Relaxed structures from a DFT study of an interstitial N2 molecule in amorphous In-Ga-Zn oxide (In:Ga:Zn = 2:1:3)

They can include metastable forms and reference structures, such as a clean host or a free molecule. Learned potentials proposed many of the starting structures, and made any amorphous part.

A periodic cell (Ga12In24N2O90Zn36), relaxed in r2SCAN:
164
Lattice="12.6289 0 0 0 12.6289 0 0 0 12.6289" pbc="T T T"
O 8.457 2.666 0.093
O 5.059 0.534 0.329
N 3.335 2.856 0.385
O 10.297 4.926 0.501
Zn 4.228 5.509 0.46
Zn 11.848 11.905 0.512
O 5.782 4.24 0.566
O 0.221 6.985 0.706
O 0.686 0.58 0.828
O 0.556 3.721 0.827
O 7.573 7.196 0.775
O 8.692 10.342 0.751
Zn 11.81 8.728 1.078
In 6.642 11.372 1.063
Zn 9.186 1.292 1.167
Zn 8.923 5.947 1.574
O 1.967 10.181 1.748
Zn 1.387 2.234 1.784
In 1.412 5.591 1.806
In 11.39 3.729 1.92
Zn 1.718 12.072 2.033
Zn 4.52 0.957 2.1
O 6.145 2.183 2.236
O 4.879 6.155 2.193
In 5.959 7.916 2.165
O 10.917 11.791 2.239
O 8.157 12.625 2.258
Ga 6.152 4.117 2.406
Ga 9.242 11.073 2.385
O 6.777 9.792 2.579
O 2.772 1.176 2.744
O 10.038 2.31 2.701
O 7.869 4.702 2.841
O 5.524 12.076 2.821
O 9.718 6.869 3.033
O 11.801 8.877 2.968
O 2.54 4.229 3.081
O 12.379 5.146 3.121
O 2.196 7.104 3.141
Ga 2.456 8.941 3.051
O 0.077 2.413 3.22
O 4.282 9.026 3.155
Zn 11.625 6.891 3.334
In 11.504 0.752 3.45
O 0.607 12.111 3.648
In 6.809 0.835 3.846
Ga 4.98 10.62 3.797
Zn 8.989 3.411 3.977
O 5.114 4.131 3.977
In 3.798 5.863 4.034
O 9.133 10.288 4.014
Zn 3.762 2.727 4.08
O 6.717 7.55 4.064
Zn 12.6 10.335 4.138
Ga 7.608 9.198 4.311
In 0.964 3.932 4.524
In 8.326 6.233 4.501
Zn 10.497 8.687 4.605
O 3.471 11.42 4.565
In 2.128 0.413 4.747
O 1.597 9.341 4.665
O 4.982 1.423 5.034
O 7.608 2.485 5.028
O 6.121 10.049 5.222
O 9.681 4.695 5.31
O 11.939 6.992 5.291
O 10.929 0.446 5.397
O 2.257 2.397 5.386
O 8.845 8.119 5.437
O 7.846 12.441 5.452
Zn 6.049 3.688 5.648
O 2.116 5.519 5.591
In 1.33 7.499 5.67
O 11.451 10.02 5.699
Zn 9.928 11.35 5.691
O 7.16 5.228 5.943
O 4.638 6.407 5.94
O 12.173 3.403 5.956
Zn 5.145 8.398 6.033
Zn 11.387 5.274 6.051
In 2.72 10.581 6.335
Ga 8.057 1.363 6.458
Ga 11.345 1.853 6.54
O 1.352 12.144 6.481
O 3.346 8.674 6.648
In 6.816 11.185 6.942
Zn 8.662 4.545 7.009
In 4.656 1.239 7.104
O 9.619 2.021 7.131
Zn 6.413 6.505 7.119
O 8.904 10.525 7.138
Zn 1.532 2.478 7.233
O 4.943 3.478 7.287
In 3.52 5.202 7.327
Zn 8.744 8.474 7.349
O 4.655 11.581 7.297
O 6.658 8.473 7.407
Zn 11.885 9.171 7.409
O 6.738 0.869 7.714
O 0.835 7.965 7.663
O 12.493 1.623 8.017
O 11.574 5.458 7.987
O 8.648 6.403 7.968
O 2.929 1.41 8.228
O 1.84 4.177 8.2
O 7.995 3.59 8.496
Zn 2.711 8.544 8.549
In 0.625 12.145 8.478
O 10.476 8.311 8.604
O 2.272 10.661 8.625
O 5.777 5.894 8.826
Ga 10.305 6.485 8.785
O 11.841 10.616 8.756
In 0.768 6.094 8.877
O 2.866 6.613 8.943
Zn 9.094 2.162 8.998
Ga 4.05 11.049 8.996
Zn 9.306 10.972 8.954
O 7.103 10.933 9.052
In 6.077 3.781 9.297
Zn 6.41 9.086 9.268
Zn 2.945 2.876 9.504
O 9.287 0.294 9.648
Zn 12.446 3.071 9.582
O 4.474 9.311 9.568
Zn 7.612 6.358 9.661
In 6.824 0.155 9.935
O 4.705 12.294 10.148
O 4.198 4.089 10.22
Zn 4.279 6.045 10.157
O 10.594 2.663 10.311
O 12.456 0.094 10.414
In 11.545 9.324 10.439
O 6.433 2.089 10.481
O 0.056 4.86 10.529
O 9.916 5.87 10.488
O 0.14 7.552 10.478
O 7.378 8.056 10.566
Ga 10.8 0.816 10.653
O 1.41 2.435 10.687
O 9.625 10.202 10.71
O 7.385 4.848 10.902
In 9.249 4.027 11.386
Zn 4.56 8.774 11.523
Zn 1.269 0.715 11.57
Zn 1.361 4.081 11.716
In 11.519 6.239 11.805
O 4.93 6.873 11.791
Zn 1.597 7.238 11.835
O 2.62 8.796 11.786
Zn 9.076 11.633 11.859
O 2.486 11.789 11.949
Ga 4.324 11.875 11.883
O 7.371 12.468 11.988
N 3.587 2.316 12.087
In 8.627 8.645 12.072
Zn 6.633 5.957 12.231
O 10.604 8.125 12.272
O 10.397 0.376 12.41
O 12.513 10.19 12.37
O 2.421 5.553 12.505
Ga 1.754 10.18 12.511
O 5.166 10.344 12.525
In 6.458 2.179 12.556

A periodic cell (Ga12In24N2O90Zn36), relaxed in HSE06:
164
Lattice="12.6289 0 0 0 12.6289 0 0 0 12.6289" pbc="T T T"
O 8.454 2.65 0.087
O 5.058 0.553 0.321
N 3.367 2.884 0.405
O 10.302 4.919 0.508
Zn 4.232 5.551 0.473
Zn 11.838 11.906 0.517
O 5.787 4.248 0.573
O 0.203 6.96 0.707
O 0.692 0.556 0.82
O 0.556 3.706 0.837
O 7.574 7.195 0.769
O 8.695 10.34 0.754
Zn 11.815 8.719 1.071
In 6.64 11.364 1.067
Zn 9.193 1.293 1.178
Zn 8.921 5.952 1.585
Zn 1.365 2.2 1.79
In 1.406 5.577 1.807
O 1.968 10.17 1.751
In 11.398 3.726 1.92
Zn 1.717 12.06 2.043
Zn 4.529 0.946 2.099
O 6.142 2.189 2.243
O 4.894 6.173 2.204
In 5.982 7.917 2.186
O 10.89 11.828 2.235
O 8.139 0 2.253
Ga 6.151 4.121 2.41
Ga 9.228 11.087 2.387
O 6.795 9.789 2.574
O 2.775 1.162 2.744
O 10.045 2.328 2.702
O 7.859 4.715 2.848
O 5.534 12.07 2.825
O 9.717 6.866 3.043
Ga 2.475 8.928 3.044
O 11.795 8.871 2.965
O 2.526 4.234 3.092
O 12.381 5.132 3.114
O 2.221 7.093 3.102
O 4.296 9.04 3.148
O 0.064 2.402 3.219
Zn 11.623 6.878 3.336
In 11.499 0.751 3.46
O 0.598 12.103 3.65
Ga 4.977 10.627 3.806
In 6.798 0.845 3.851
Zn 8.978 3.425 3.981
O 5.095 4.134 3.966
In 3.787 5.857 4.024
O 9.133 10.307 4.016
Zn 3.751 2.721 4.085
O 6.73 7.571 4.076
Zn 12.623 10.312 4.151
Ga 7.613 9.219 4.318
In 0.955 3.918 4.518
In 8.331 6.253 4.506
Zn 10.496 8.7 4.588
O 3.465 11.421 4.57
In 2.115 0.399 4.742
O 1.615 9.306 4.659
O 4.974 1.42 5.032
O 7.595 2.497 5.031
O 6.128 10.067 5.223
O 9.668 4.711 5.316
O 11.945 6.982 5.282
O 10.943 0.442 5.396
O 2.234 2.376 5.37
O 8.851 8.134 5.43
O 7.819 12.473 5.458
Zn 6.043 3.719 5.638
O 2.098 5.523 5.576
In 1.314 7.491 5.669
O 11.46 10.008 5.705
Zn 9.946 11.343 5.708
O 12.156 3.399 5.931
O 7.151 5.26 5.926
O 4.608 6.405 5.934
Zn 5.156 8.405 6.029
Zn 11.381 5.27 6.057
In 2.747 10.598 6.35
Ga 8.037 1.391 6.47
Ga 11.349 1.849 6.537
O 1.366 12.136 6.483
O 3.368 8.704 6.652
In 6.815 11.22 6.935
Zn 8.635 4.575 7.007
In 4.668 1.255 7.092
O 9.627 1.981 7.132
Zn 6.377 6.491 7.127
O 8.889 10.54 7.143
Zn 1.547 2.456 7.23
O 4.923 3.502 7.265
In 3.488 5.189 7.297
Zn 8.738 8.471 7.34
O 4.664 11.588 7.3
O 6.659 8.45 7.409
Zn 11.893 9.16 7.42
O 6.72 0.87 7.715
O 0.852 7.948 7.655
O 12.505 1.615 8.001
O 11.592 5.48 7.988
O 8.669 6.387 7.981
O 2.962 1.42 8.213
O 1.835 4.17 8.186
O 7.938 3.524 8.416
Zn 2.731 8.535 8.532
In 0.627 12.129 8.471
O 10.471 8.31 8.604
O 2.289 10.68 8.622
O 5.814 5.886 8.85
Ga 10.319 6.487 8.793
O 11.898 10.586 8.777
In 0.775 6.093 8.882
O 2.871 6.594 8.921
Zn 9.104 2.171 8.99
O 7.085 10.951 9.042
Zn 9.243 10.976 8.975
Ga 4.061 11.051 8.995
In 6.083 3.779 9.3
Zn 6.412 9.087 9.261
Zn 2.946 2.88 9.494
Zn 12.457 3.061 9.594
O 4.478 9.317 9.574
O 9.273 0.297 9.659
Zn 7.627 6.366 9.668
In 6.804 0.162 9.947
Zn 4.289 6.032 10.138
O 4.214 4.08 10.205
O 4.706 12.286 10.156
O 10.583 2.662 10.31
O 12.453 0.121 10.385
In 11.538 9.318 10.438
O 6.435 2.092 10.495
O 0.069 4.867 10.532
O 9.94 5.846 10.487
O 0.129 7.55 10.48
Ga 10.79 0.813 10.646
O 7.402 8.072 10.565
O 1.422 2.437 10.691
O 9.633 10.201 10.713
O 7.42 4.84 10.9
In 9.264 4.024 11.416
Zn 4.543 8.78 11.528
Zn 1.266 0.704 11.56
Zn 1.355 4.08 11.729
In 11.516 6.239 11.801
O 4.933 6.871 11.776
O 2.609 8.79 11.805
Zn 1.581 7.237 11.85
Zn 9.066 11.632 11.861
Ga 4.33 11.88 11.891
O 2.494 11.783 11.95
O 7.35 12.436 11.981
N 3.582 2.346 12.107
In 8.63 8.649 12.079
Zn 6.632 5.949 12.222
O 10.597 8.119 12.266
O 10.393 0.369 12.397
O 12.514 10.188 12.375
O 2.418 5.555 12.527
Ga 1.754 10.183 12.516
O 5.159 10.351 12.538
In 6.458 2.191 12.562
